Relaxed crystal structures

Ca5Ge3O11 (P-1), relaxed in r2SCANh:
{"group": "P-1", "cell": {"a": 6.946, "b": 6.971, "c": 10.995, "alpha": 85.41, "beta": 84.51, "gamma": 77.54}, "sites": [["Ca", "2i", 0.0033, 0.0324, 0.2432], ["Ca", "2i", 0.0741, 0.4507, 0.7537], ["Ca", "2i", 0.2889, 0.7008, 0.0045], ["Ca", "2i", 0.3172, 0.6736, 0.4929], ["Ca", "2i", 0.4591, 0.0949, 0.7678], ["Ge", "2i", 0.1947, 0.1824, 0.4635], ["Ge", "2i", 0.2059, 0.214, 0.0159], ["Ge", "2i", 0.4547, 0.4258, 0.2678], ["O", "2i", 0.01, 0.686, 0.8948], ["O", "2i", 0.0241, 0.7121, 0.6049], ["O", "2i", 0.1317, 0.1533, 0.8769], ["O", "2i", 0.1648, 0.1576, 0.6208], ["O", "2i", 0.2489, 0.5773, 0.2121], ["O", "2i", 0.2836, 0.9663, 0.3877], ["O", "2i", 0.2926, 0.9945, 0.1024], ["O", "2i", 0.3663, 0.3404, 0.4233], ["O", "2i", 0.3737, 0.361, 0.9634], ["O", "2i", 0.3994, 0.7785, 0.7956], ["O", "2i", 0.408, 0.4284, 0.6695]]}

Ca2GeO4 (Pnma), relaxed in r2SCANh:
{"group": "Pnma", "cell": {"a": 11.373, "b": 6.765, "c": 5.227}, "sites": [["Ca", "4a", 0, 0, 0], ["Ca", "4c", 0.2205, 0.25, 0.4923], ["Ge", "4c", 0.404, 0.25, 0.9305], ["O", "4c", 0.0459, 0.25, 0.7118], ["O", "4c", 0.4072, 0.25, 0.263], ["O", "8d", 0.1634, 0.5441, 0.2844]]}

Ca2Ge3O8 (C2/m), relaxed in r2SCANh:
{"group": "C2/m", "cell": {"a": 11.119, "b": 5.859, "c": 4.904, "beta": 110.14}, "sites": [["Ca", "4i", 0.2771, 0, 0.8352], ["Ge", "2a", 0, 0, 0], ["Ge", "4h", 0, 0.264, 0.5], ["O", "4i", 0.0968, 0, 0.403], ["O", "4i", 0.3953, 0, 0.5391], ["O", "8j", 0.0979, 0.2203, 0.8894]]}

CaGe4O9 (C2), relaxed in r2SCANh:
{"group": "C2", "cell": {"a": 7.193, "b": 11.091, "c": 4.701, "beta": 116.12}, "sites": [["Ca", "2a", 0, 0, 0], ["Ge", "2a", 0, 0.6866, 0], ["Ge", "2b", 0, 0.5102, 0.5], ["Ge", "4c", 0.2249, 0.2859, 0.3171], ["O", "2a", 0, 0.23, 0], ["O", "4c", 0.1053, 0.8164, 0.8466], ["O", "4c", 0.1434, 0.5722, 0.8743], ["O", "4c", 0.2006, 0.4208, 0.4904], ["O", "4c", 0.2214, 0.6735, 0.4018]]}

CaGeO3 (P-1), relaxed in r2SCANh:
{"group": "P-1", "cell": {"a": 7.289, "b": 7.529, "c": 8.119, "alpha": 103.48, "beta": 94.72, "gamma": 90.11}, "sites": [["Ca", "2i", 0.0304, 0.2535, 0.0121], ["Ca", "2i", 0.2585, 0.9268, 0.708], ["Ca", "2i", 0.2612, 0.4261, 0.7085], ["Ge", "2i", 0.2225, 0.5557, 0.3222], ["Ge", "2i", 0.2255, 0.1063, 0.3184], ["Ge", "2i", 0.4466, 0.7739, 0.095], ["O", "2i", 0.0265, 0.5734, 0.1923], ["O", "2i", 0.0285, 0.0241, 0.1887], ["O", "2i", 0.2254, 0.6373, 0.5375], ["O", "2i", 0.231, 0.1265, 0.5318], ["O", "2i", 0.259, 0.32, 0.2719], ["O", "2i", 0.2896, 0.7258, 0.92], ["O", "2i", 0.317, 0.2292, 0.9043], ["O", "2i", 0.4181, 0.6296, 0.2384], ["O", "2i", 0.4205, 0.9964, 0.2262]]}

Ca2Ge7O16 (P-4b2), relaxed in r2SCANh:
{"group": "P-4b2", "cell": {"a": 11.347, "c": 4.636}, "sites": [["Ca", "4g", 0.1648, 0.6648, 0], ["Ge", "2d", 0, 0.5, 0.5], ["Ge", "4g", 0.3665, 0.8665, 0], ["Ge", "8i", 0.0667, 0.1875, 0.4904], ["O", "8i", 0.0013, 0.3837, 0.2517], ["O", "8i", 0.0285, 0.2806, 0.7754], ["O", "8i", 0.0677, 0.8598, 0.3402], ["O", "8i", 0.1695, 0.2345, 0.2311]]}

CaO (Fm-3m), relaxed in r2SCANh:
{"group": "Fm-3m", "cell": {"a": 4.789}, "sites": [["Ca", "4a", 0, 0, 0], ["O", "4b", 0.5, 0.5, 0.5]]}

CaGe2O5 (P-1), relaxed in r2SCANh:
{"group": "P-1", "cell": {"a": 5.41, "b": 5.517, "c": 6.865, "alpha": 105.12, "beta": 102.04, "gamma": 106.71}, "sites": [["Ca", "2i", 0.338, 0.6806, 0.2318], ["Ge", "1a", 0, 0, 0], ["Ge", "1b", 0, 0, 0.5], ["Ge", "2i", 0.3114, 0.681, 0.7425], ["O", "2i", 0.0676, 0.9309, 0.2462], ["O", "2i", 0.0797, 0.6861, 0.8855], ["O", "2i", 0.2585, 0.3575, 0.5818], ["O", "2i", 0.2995, 0.887, 0.5896], ["O", "2i", 0.3771, 0.2343, 0.0665]]}

GeO (P212121), relaxed in r2SCANh:
{"group": "P2_12_12_1", "cell": {"a": 4.612, "b": 5.036, "c": 10.562}, "sites": [["Ge", "4a", 0.116, 0.0033, 0.4853], ["Ge", "4a", 0.217, 0.7127, 0.7534], ["O", "4a", 0.0119, 0.5336, 0.1895], ["O", "4a", 0.2119, 0.6588, 0.9367]]}
